Relaxed crystal structures

LaAl3C3 (P63mc), relaxed in r2SCAN:
{"group": "P6_3mc", "cell": {"a": 3.487, "c": 17.966}, "sites": [["La", "2a", 0, 0, 0], ["Al", "2b", "1/3", "2/3", 0.1367], ["Al", "2b", "1/3", "2/3", 0.3586], ["Al", "2b", "1/3", "2/3", 0.7581], ["C", "2b", "1/3", "2/3", 0.2464], ["C", "2b", "1/3", "2/3", 0.592], ["C", "2b", "1/3", "2/3", 0.8895]]}

SrAl2C2 (Fddd), relaxed in r2SCAN:
{"group": "Fddd", "origin": 2, "cell": {"a": 6.436, "b": 9.102, "c": 9.541}, "sites": [["Sr", "8a", 0.125, 0.125, 0.125], ["Al", "16g", 0.125, 0.125, 0.4901], ["C", "16f", 0.125, 0.443, 0.125]]}
